Relaxed structures: R-3c AlF3(10-11) on Pm-3m CsHgF3(100)

4 cells of AlF3(10-11) on 4 of CsHgF3(100), with [1-210] along [010]; the film is strained by +4.3% and −4.6% in the plane and −0.6% along its normal. The learned potential PET-MAD placed the film on the substrate, for up to three pairs of terminations. DFT then relaxed up to 6 Å on each side of the interface, with the rest of the substrate held and the rest of the film rigid, and the same atoms of each slab alone.

The interface (40 Al, 20 Cs, 180 F and 20 Hg atoms), relaxed in r2SCAN+rVV10:
260
Lattice="-9.145 0 0 -4.5725 -9.145 0 0 0 56" pbc="T T F"
F -11.439 -6.857 7.064
F -6.866 -6.857 7.064
F -6.866 -2.285 7.064
F -2.294 -2.285 7.064
Cs -9.15 -4.574 7.275
Cs -4.578 -4.574 7.275
Cs -4.578 -0.002 7.275
Cs -0.005 -0.002 7.275
Hg -11.434 -6.856 9.308
Hg -6.861 -6.856 9.308
Hg -6.861 -2.284 9.308
Hg -2.289 -2.284 9.308
F -11.439 -9.144 9.36
F -6.866 -9.144 9.36
F -9.148 -6.87 9.358
F -4.575 -6.87 9.358
F -6.866 -4.572 9.36
F -2.294 -4.572 9.36
F -9.148 -2.298 9.358
F -4.575 -2.298 9.358
F -11.434 -6.862 11.598
F -6.861 -6.862 11.598
Cs -9.149 -4.576 11.648
Cs -4.576 -4.576 11.648
F -6.861 -2.289 11.598
F -2.288 -2.289 11.598
Cs -4.576 -0.003 11.648
Cs -0.004 -0.003 11.648
Hg -11.431 -6.859 13.886
F -9.145 -6.859 13.886
Hg -6.859 -6.859 13.886
F -4.572 -6.859 13.886
F -6.859 -4.572 13.886
F -2.286 -4.572 13.886
F -9.145 -2.286 13.886
Hg -6.859 -2.286 13.886
F -4.572 -2.286 13.886
Hg -2.286 -2.286 13.886
F -6.859 0 13.886
F -2.286 0 13.886
F -11.431 -6.859 16.172
F -6.859 -6.859 16.172
Cs -9.145 -4.572 16.172
Cs -4.572 -4.572 16.172
F -6.859 -2.286 16.172
F -2.286 -2.286 16.172
Cs -4.572 0 16.172
Cs 0 0 16.172
Hg -11.431 -6.859 18.458
F -9.145 -6.859 18.458
Hg -6.859 -6.859 18.458
F -4.572 -6.859 18.458
F -6.859 -4.572 18.458
F -2.286 -4.572 18.458
F -9.145 -2.286 18.458
Hg -6.859 -2.286 18.458
F -4.572 -2.286 18.458
Hg -2.286 -2.286 18.458
F -6.859 0 18.458
F -2.286 0 18.458
F -11.431 -6.859 20.744
F -6.859 -6.859 20.744
Cs -9.145 -4.572 20.744
Cs -4.572 -4.572 20.744
F -6.859 -2.286 20.744
F -2.286 -2.286 20.744
Cs -4.572 0 20.744
Cs 0 0 20.744
Hg -11.431 -6.859 23.031
F -9.145 -6.859 23.031
Hg -6.859 -6.859 23.031
F -4.572 -6.859 23.031
F -6.859 -4.572 23.031
F -2.286 -4.572 23.031
F -9.145 -2.286 23.031
Hg -6.859 -2.286 23.031
F -4.572 -2.286 23.031
Hg -2.286 -2.286 23.031
F -6.859 0 23.031
F -2.286 0 23.031
Cs -9.171 -4.623 25.031
Cs -4.473 -4.626 25.089
Cs -4.66 -9.097 25.21
Cs -9.11 -9.124 25.258
F -11.648 -7.148 25.293
F -6.764 -7.025 25.346
F -2.564 -2.238 25.343
F -6.654 -2.006 25.335
F -6.736 -4.512 26.582
F -9.247 -2.256 26.758
F -9.209 -6.849 26.939
F -11.374 -4.895 26.9
Hg -7.06 -2.553 27.471
Hg -2.079 -2.681 27.569
Hg -11.439 -6.836 27.655
Hg -7.252 -6.389 27.703
F -10.698 -8.852 28.258
F -4.065 -3.582 28.3
F -2.105 -0.375 28.308
F -8.844 -4.501 28.4
F -5.311 -5.808 28.679
F -12.863 -8.009 29.034
F -7.895 -1.331 29.033
F -8.182 -7.885 29.315
F -6.325 -3.566 29.416
Al -4.804 -4.402 29.709
F -10.677 -3.408 29.654
Al -11.652 -9.094 29.778
Al -6.932 -8.918 29.921
Al -9.218 -4.274 30.047
F -3.316 -5.413 30.236
F -7.869 -5.439 30.415
F -5.663 -0.918 30.355
F -0.987 -0.806 30.435
F -11.048 -7.563 30.637
F -6.279 -7.528 30.808
F -4.207 -3.015 30.757
F -8.582 -2.914 30.919
F -3.321 -0.654 31.086
F -10.115 -5.28 31.176
F -5.538 -5.146 31.236
F -7.87 -0.443 31.349
Al -11.608 -6.144 31.676
Al -4.739 -1.591 31.723
Al -6.932 -6.091 31.8
Al -9.244 -1.474 31.845
F -8.335 -7.125 32.273
F -3.859 -7.087 32.262
F -6.152 -2.522 32.295
F -1.509 -2.514 32.285
F -2.896 -4.676 32.689
F -5.17 -0.114 32.711
F -7.512 -4.651 32.756
F -0.692 -0.064 32.793
F -10.691 -6.866 33.087
F -3.821 -2.252 33.132
F -6.113 -6.779 33.232
F -8.419 -2.2 33.261
Al -9.261 -7.784 33.683
Al -4.69 -7.762 33.72
Al -6.984 -3.198 33.721
Al -2.404 -3.211 33.688
F -12.402 -8.722 34.226
F -7.822 -8.726 34.227
F -10.116 -4.159 34.227
F -5.543 -4.157 34.23
F -8.768 -6.327 34.67
F -4.196 -6.327 34.67
F -6.482 -1.754 34.67
F -1.909 -1.754 34.67
F -10.112 -8.47 35.127
F -5.539 -8.47 35.127
F -7.825 -3.898 35.127
F -3.253 -3.898 35.127
Al -9.251 -4.841 35.657
Al -4.679 -4.841 35.657
Al -6.965 -0.268 35.657
Al -2.392 -0.268 35.657
F -10.682 -5.768 36.2
F -6.109 -5.768 36.2
F -8.396 -1.196 36.2
F -3.823 -1.196 36.2
F -12.031 -7.933 36.639
F -7.458 -7.933 36.639
F -9.745 -3.361 36.639
F -5.172 -3.361 36.639
F -8.394 -5.505 37.082
F -3.822 -5.505 37.082
F -6.108 -0.932 37.082
F -1.535 -0.932 37.082
Al -11.542 -6.445 37.615
Al -6.97 -6.445 37.615
Al -9.256 -1.872 37.615
Al -4.683 -1.872 37.615
F -10.112 -7.373 38.154
F -5.539 -7.373 38.154
F -7.825 -2.801 38.154
F -3.253 -2.801 38.154
F -11.054 -4.96 38.588
F -6.482 -4.96 38.588
F -8.768 -0.387 38.588
F -4.196 -0.387 38.588
F -12.398 -7.103 39.045
F -7.825 -7.103 39.045
F -10.112 -2.53 39.045
F -5.539 -2.53 39.045
Al -9.251 -8.046 39.575
Al -4.679 -8.046 39.575
Al -6.965 -3.473 39.575
Al -2.392 -3.473 39.575
F -10.682 -8.973 40.117
F -6.109 -8.973 40.117
F -8.396 -4.401 40.117
F -3.823 -4.401 40.117
F -9.745 -6.566 40.557
F -5.172 -6.566 40.557
F -7.458 -1.993 40.557
F -2.886 -1.993 40.557
F -12.966 -8.71 41
F -8.394 -8.71 41
F -10.68 -4.137 41
F -6.108 -4.137 41
Al -9.256 -5.077 41.533
Al -4.683 -5.077 41.533
Al -6.97 -0.505 41.533
Al -2.397 -0.505 41.533
F -7.825 -6.006 42.071
F -3.253 -6.006 42.071
F -5.539 -1.433 42.071
F -0.967 -1.433 42.071
F -11.054 -8.165 42.506
F -6.482 -8.165 42.506
F -8.768 -3.592 42.506
F -4.196 -3.592 42.506
F -10.112 -5.735 42.963
F -5.539 -5.735 42.963
F -7.825 -1.163 42.963
F -3.253 -1.163 42.963
Al -11.516 -6.728 43.486
Al -6.995 -6.709 43.492
Al -9.23 -2.155 43.486
Al -4.709 -2.136 43.492
F -3.848 -7.686 43.874
F -1.562 -3.113 43.874
F -8.376 -7.655 44.223
F -6.09 -3.083 44.223
F -7.464 -5.256 44.479
F -2.96 -5.257 44.463
F -5.178 -0.684 44.479
F -0.673 -0.684 44.463
F -10.682 -7.42 44.934
F -6.088 -7.352 44.865
F -8.396 -2.848 44.934
F -3.802 -2.78 44.865
Al -4.689 -8.311 45.3
Al -2.403 -3.739 45.3
Al -9.266 -8.489 45.619
Al -6.98 -3.917 45.619
F -10.176 -4.704 45.88
F -7.89 -0.132 45.88
F -4.052 -6.892 46.201
F -5.521 -4.795 46.246
F -1.765 -2.319 46.201
F -3.234 -0.223 46.246
F -5.58 -8.627 46.835
F -8.99 -7.069 46.762
F -3.294 -4.055 46.835
F -6.703 -2.497 46.762
F -8.026 -4.682 46.856
F -5.74 -0.11 46.856
Al -3.994 -5.563 47.299
Al -1.707 -0.99 47.299
Al -9.603 -5.516 47.352
Al -7.317 -0.944 47.352
F -11.361 -6.083 47.569
F -9.075 -1.51 47.569
F -4.723 -5.763 48.742
F -2.437 -1.19 48.742
F -9.514 -4.902 48.878
F -7.227 -0.33 48.878

The strained slab of R-3c AlF3(10-11) alone (40 Al and 120 F atoms), relaxed in r2SCAN+rVV10:
160
Lattice="-9.145 0 0 -4.5725 -9.145 0 0 0 34.56" pbc="T T F"
F -9.359 -4.733 6.992
F -7.061 -0.14 6.992
F -6.973 -8.899 7.152
F -4.686 -4.327 7.154
F -4.441 -8.473 8.466
F -2.154 -3.891 8.467
Al -11.814 -9.076 8.596
Al -6.279 -8.89 8.616
Al -9.532 -4.51 8.597
Al -3.992 -4.319 8.619
F -7.967 -5.411 9.039
F -5.68 -0.838 9.031
F -3.383 -5.87 9.084
F -1.096 -1.295 9.079
F -6.42 -7.367 9.41
F -4.132 -2.794 9.407
F -11.121 -7.71 9.456
F -8.831 -3.144 9.453
F -5.502 -4.986 9.761
F -3.215 -0.42 9.758
F -10.162 -5.444 9.964
F -7.881 -0.869 9.955
Al -6.925 -5.958 10.372
Al -4.64 -1.386 10.368
Al -11.589 -6.298 10.532
Al -9.304 -1.728 10.528
F -3.829 -7.258 11.027
F -8.337 -7.021 11.017
F -1.543 -2.689 11.026
F -6.041 -2.455 11.023
F -2.974 -4.741 11.383
F -7.453 -4.611 11.423
F -0.688 -0.175 11.393
F -5.164 -0.04 11.422
F -6.061 -6.775 11.813
F -3.775 -2.198 11.813
F -10.707 -6.892 11.938
F -8.424 -2.328 11.934
Al -9.209 -7.773 12.402
Al -4.734 -7.825 12.42
Al -2.447 -3.253 12.42
Al -6.921 -3.201 12.404
F -7.807 -8.751 12.943
F -5.515 -4.177 12.94
F -12.439 -8.785 12.958
F -10.154 -4.221 12.954
F -8.768 -6.355 13.384
F -4.195 -6.355 13.384
F -6.481 -1.783 13.384
F -1.909 -1.783 13.384
F -10.111 -8.499 13.841
F -5.539 -8.499 13.841
F -7.825 -3.926 13.841
F -3.252 -3.926 13.841
Al -9.251 -4.869 14.37
Al -4.678 -4.869 14.37
Al -6.964 -0.296 14.37
Al -2.392 -0.296 14.37
F -10.681 -5.796 14.913
F -6.109 -5.796 14.913
F -8.395 -1.224 14.913
F -3.822 -1.224 14.913
F -12.03 -7.962 15.352
F -7.458 -7.962 15.352
F -9.744 -3.389 15.352
F -5.172 -3.389 15.352
F -8.393 -5.533 15.795
F -3.821 -5.533 15.795
F -6.107 -0.96 15.795
F -1.535 -0.96 15.795
Al -11.542 -6.473 16.329
Al -6.969 -6.473 16.329
Al -9.255 -1.9 16.329
Al -4.683 -1.9 16.329
F -10.111 -7.401 16.867
F -5.538 -7.401 16.867
F -7.825 -2.829 16.867
F -3.252 -2.829 16.867
F -11.054 -4.988 17.301
F -6.481 -4.988 17.301
F -8.768 -0.415 17.301
F -4.195 -0.415 17.301
F -12.397 -7.131 17.758
F -7.825 -7.131 17.758
F -10.111 -2.559 17.758
F -5.538 -2.559 17.758
Al -9.251 -8.074 18.288
Al -4.678 -8.074 18.288
Al -6.964 -3.501 18.288
Al -2.392 -3.501 18.288
F -10.681 -9.001 18.831
F -6.109 -9.001 18.831
F -8.395 -4.429 18.831
F -3.823 -4.429 18.831
F -9.744 -6.594 19.27
F -5.172 -6.594 19.27
F -7.458 -2.022 19.27
F -2.885 -2.022 19.27
F -12.966 -8.738 19.713
F -8.393 -8.738 19.713
F -10.68 -4.165 19.713
F -6.107 -4.165 19.713
Al -9.255 -5.105 20.247
Al -4.683 -5.105 20.247
Al -6.969 -0.533 20.247
Al -2.397 -0.533 20.247
F -7.825 -6.034 20.785
F -3.252 -6.034 20.785
F -5.538 -1.461 20.785
F -0.966 -1.461 20.785
F -11.054 -8.193 21.219
F -6.481 -8.193 21.219
F -8.768 -3.62 21.219
F -4.195 -3.62 21.219
F -10.111 -5.764 21.676
F -5.539 -5.764 21.676
F -7.825 -1.191 21.676
F -3.252 -1.191 21.676
Al -11.515 -6.756 22.2
Al -6.994 -6.737 22.206
Al -9.229 -2.183 22.2
Al -4.708 -2.165 22.206
F -12.993 -7.714 22.587
F -10.707 -3.142 22.587
F -8.376 -7.684 22.936
F -6.089 -3.111 22.936
F -7.464 -5.285 23.192
F -2.959 -5.285 23.177
F -5.178 -0.712 23.192
F -0.673 -0.713 23.177
F -10.681 -7.449 23.648
F -6.087 -7.38 23.579
F -8.395 -2.876 23.648
F -3.801 -2.808 23.579
Al -4.689 -8.339 24.014
Al -2.403 -3.767 24.014
Al -9.266 -8.518 24.332
Al -6.979 -3.945 24.332
F -10.175 -4.732 24.594
F -7.889 -0.16 24.594
F -4.051 -6.92 24.914
F -1.765 -2.348 24.914
F -5.52 -4.823 24.959
F -3.234 -0.251 24.959
F -5.579 -8.655 25.548
F -8.989 -7.098 25.475
F -3.293 -4.083 25.548
F -6.703 -2.525 25.475
F -8.025 -4.71 25.57
F -5.739 -0.138 25.57
Al -3.993 -5.591 26.012
Al -1.707 -1.019 26.012
Al -9.602 -5.545 26.065
Al -7.316 -0.972 26.065
F -11.36 -6.111 26.282
F -9.074 -1.539 26.282
F -4.722 -5.791 27.455
F -2.436 -1.218 27.455
F -9.513 -4.931 27.591
F -7.227 -0.358 27.591

The interface (40 Al, 20 Cs, 180 F and 20 Hg atoms), relaxed in r2SCAN+rVV10:
260
Lattice="-9.145 0 0 -4.5725 -9.145 0 0 0 57.6" pbc="T T F"
Hg -11.435 -6.859 6.977
F -9.147 -6.865 6.994
Hg -6.863 -6.859 6.977
F -4.574 -6.865 6.994
F -6.864 -4.572 6.989
F -2.292 -4.572 6.989
F -9.147 -2.292 6.994
Hg -6.863 -2.286 6.977
F -4.574 -2.292 6.994
Hg -2.29 -2.286 6.977
F -6.864 0 6.989
F -2.292 0 6.989
Cs -9.149 -4.576 9.232
Cs -4.576 -4.576 9.232
Cs -4.576 -0.003 9.232
Cs -0.004 -0.003 9.232
F -11.433 -6.864 9.297
F -6.861 -6.864 9.297
F -6.861 -2.292 9.297
F -2.288 -2.292 9.297
Hg -11.431 -6.859 11.569
F -9.145 -6.859 11.569
Hg -6.859 -6.859 11.569
F -4.572 -6.859 11.569
F -6.859 -4.572 11.569
F -2.286 -4.572 11.569
F -9.145 -2.286 11.569
Hg -6.859 -2.286 11.569
F -4.572 -2.286 11.569
Hg -2.286 -2.286 11.569
F -6.859 0 11.569
F -2.286 0 11.569
F -11.431 -6.859 13.855
F -6.859 -6.859 13.855
Cs -9.145 -4.572 13.855
Cs -4.572 -4.572 13.855
F -6.859 -2.286 13.855
F -2.286 -2.286 13.855
Cs -4.572 0 13.855
Cs 0 0 13.855
Hg -11.431 -6.859 16.142
F -9.145 -6.859 16.142
Hg -6.859 -6.859 16.142
F -4.572 -6.859 16.142
F -6.859 -4.572 16.142
F -2.286 -4.572 16.142
F -9.145 -2.286 16.142
Hg -6.859 -2.286 16.142
F -4.572 -2.286 16.142
Hg -2.286 -2.286 16.142
F -6.859 0 16.142
F -2.286 0 16.142
F -11.431 -6.859 18.428
F -6.859 -6.859 18.428
Cs -9.145 -4.572 18.428
Cs -4.572 -4.572 18.428
F -6.859 -2.286 18.428
F -2.286 -2.286 18.428
Cs -4.572 0 18.428
Cs 0 0 18.428
Hg -11.431 -6.859 20.714
F -9.145 -6.859 20.714
Hg -6.859 -6.859 20.714
F -4.572 -6.859 20.714
F -6.859 -4.572 20.714
F -2.286 -4.572 20.714
F -9.145 -2.286 20.714
Hg -6.859 -2.286 20.714
F -4.572 -2.286 20.714
Hg -2.286 -2.286 20.714
F -6.859 0 20.714
F -2.286 0 20.714
Cs -9.141 -9.143 22.936
Cs -4.577 -9.143 22.933
Cs -4.583 -4.576 22.949
F -11.425 -6.853 22.992
F -6.868 -6.85 22.996
Cs -9.14 -4.577 22.956
F -6.869 -2.305 22.994
F -2.28 -2.286 22.993
F -6.846 -0.014 25.131
F -6.857 -9.132 25.156
F -9.14 -6.839 25.22
F -4.584 -6.825 25.176
F -6.877 -4.583 25.245
F -2.297 -4.574 25.217
F -9.151 -2.313 25.198
F -4.577 -2.315 25.169
Hg -11.436 -6.864 25.262
Hg -6.861 -6.853 25.31
Hg -6.863 -2.302 25.28
Hg -2.292 -2.283 25.266
Cs -9.123 -0.003 27.172
Cs -4.582 -0.014 27.198
Cs -9.215 -4.573 27.331
Cs -4.542 -4.557 27.306
F -11.478 -6.919 27.484
F -6.825 -2.299 27.514
F -2.345 -2.253 27.49
F -6.816 -6.868 27.566
F -2.363 -4.694 29.978
F -0.633 -0.502 30.048
F -9.646 -9.036 30.212
F -7.826 -4.569 30.236
F -4.476 -3.953 31.303
F -7.087 -8.621 31.478
Al -2.902 -4.586 31.528
Al -0.763 -0.105 31.623
Al -8.906 -9.095 31.656
Al -7.137 -4.581 31.696
F -6.019 -5.827 32.043
F -10.581 -5.63 32.093
F -3.668 -1.481 32.094
F -8.319 -1 32.058
F -4.672 -7.811 32.375
F -6.798 -3.038 32.356
F -9.06 -7.593 32.498
F -2.174 -3.295 32.534
F -5.839 -0.649 32.784
F -3.63 -5.58 32.909
F -8.24 -5.208 32.92
F -1.35 -0.977 33.037
Al -7.276 -1.593 33.365
Al -5.07 -6.395 33.478
Al -9.681 -6.23 33.471
Al -2.759 -1.916 33.551
F -11.032 -7.281 34.025
F -6.494 -7.345 34.006
F -4.156 -2.862 34.037
F -8.692 -2.678 34.013
F -5.609 -4.906 34.407
F -7.822 -0.262 34.441
F -3.326 -0.343 34.409
F -10.149 -4.836 34.485
F -6.423 -2.417 34.783
F -4.218 -7.087 34.887
F -8.758 -6.986 34.874
F -1.911 -2.491 34.986
Al -11.894 -7.982 35.426
Al -7.369 -8.004 35.414
Al -9.575 -3.401 35.419
Al -5.079 -3.439 35.421
F -5.934 -8.971 35.947
F -8.164 -4.372 35.944
F -10.469 -8.943 35.957
F -3.649 -4.408 35.961
F -11.417 -6.546 36.39
F -6.844 -6.546 36.39
F -9.13 -1.974 36.39
F -4.558 -1.974 36.39
F -12.76 -8.69 36.847
F -8.188 -8.69 36.847
F -10.474 -4.117 36.847
F -5.902 -4.117 36.847
Al -7.327 -5.06 37.376
Al -2.755 -5.06 37.376
Al -5.041 -0.487 37.376
Al -0.469 -0.487 37.376
F -8.758 -5.987 37.919
F -4.186 -5.987 37.919
F -6.472 -1.415 37.919
F -1.899 -1.415 37.919
F -10.107 -8.152 38.359
F -5.535 -8.152 38.359
F -7.821 -3.58 38.359
F -3.248 -3.58 38.359
F -11.043 -5.724 38.802
F -6.47 -5.724 38.802
F -8.756 -1.151 38.802
F -4.184 -1.151 38.802
Al -9.618 -6.664 39.335
Al -5.046 -6.664 39.335
Al -7.332 -2.091 39.335
Al -2.76 -2.091 39.335
F -12.76 -7.592 39.873
F -8.188 -7.592 39.873
F -10.474 -3.02 39.873
F -5.902 -3.02 39.873
F -9.13 -5.179 40.308
F -4.558 -5.179 40.308
F -6.844 -0.606 40.308
F -2.272 -0.606 40.308
F -10.474 -7.322 40.765
F -5.902 -7.322 40.765
F -8.188 -2.749 40.765
F -3.615 -2.749 40.765
Al -11.9 -8.265 41.294
Al -7.327 -8.265 41.294
Al -9.614 -3.692 41.294
Al -5.041 -3.692 41.294
F -11.044 -4.62 41.837
F -6.472 -4.62 41.837
F -8.758 -0.047 41.837
F -4.186 -0.047 41.837
F -12.393 -6.785 42.276
F -7.821 -6.785 42.276
F -10.107 -2.212 42.276
F -5.535 -2.212 42.276
F -11.043 -8.929 42.72
F -6.47 -8.929 42.72
F -8.756 -4.356 42.72
F -4.184 -4.356 42.72
Al -7.332 -5.296 43.253
Al -2.76 -5.296 43.253
Al -5.046 -0.724 43.253
Al -0.473 -0.724 43.253
F -10.474 -6.225 43.791
F -5.902 -6.225 43.791
F -8.188 -1.652 43.791
F -3.615 -1.652 43.791
F -9.131 -8.384 44.226
F -4.558 -8.384 44.226
F -6.844 -3.811 44.226
F -2.272 -3.811 44.226
F -8.188 -5.955 44.683
F -3.615 -5.955 44.683
F -5.902 -1.382 44.683
F -1.329 -1.382 44.683
Al -9.644 -6.928 45.212
Al -5.02 -6.947 45.206
Al -7.357 -2.356 45.212
Al -2.733 -2.374 45.206
F -6.497 -7.905 45.594
F -4.211 -3.333 45.594
F -11.025 -7.874 45.943
F -8.739 -3.302 45.943
F -10.113 -5.476 46.199
F -5.609 -5.476 46.183
F -7.827 -0.903 46.199
F -3.322 -0.903 46.183
F -8.737 -7.571 46.585
F -6.45 -2.999 46.585
F -4.186 -7.639 46.654
F -1.899 -3.067 46.654
Al -7.338 -8.53 47.02
Al -5.052 -3.958 47.02
Al -11.915 -8.709 47.338
Al -9.629 -4.136 47.338
F -3.679 -4.924 47.6
F -1.393 -0.351 47.6
F -6.7 -7.111 47.921
F -4.414 -2.538 47.921
F -8.169 -5.014 47.966
F -5.883 -0.442 47.966
F -11.638 -7.289 48.482
F -9.352 -2.716 48.482
F -8.229 -8.846 48.554
F -10.675 -4.901 48.576
F -5.942 -4.274 48.554
F -8.388 -0.329 48.576
Al -6.642 -5.782 49.019
Al -4.356 -1.21 49.019
Al -3.107 -5.735 49.072
Al -0.821 -1.163 49.072
F -4.864 -6.302 49.288
F -2.578 -1.73 49.288
F -7.372 -5.982 50.462
F -5.085 -1.409 50.462
F -3.017 -5.122 50.597
F -0.731 -0.549 50.597
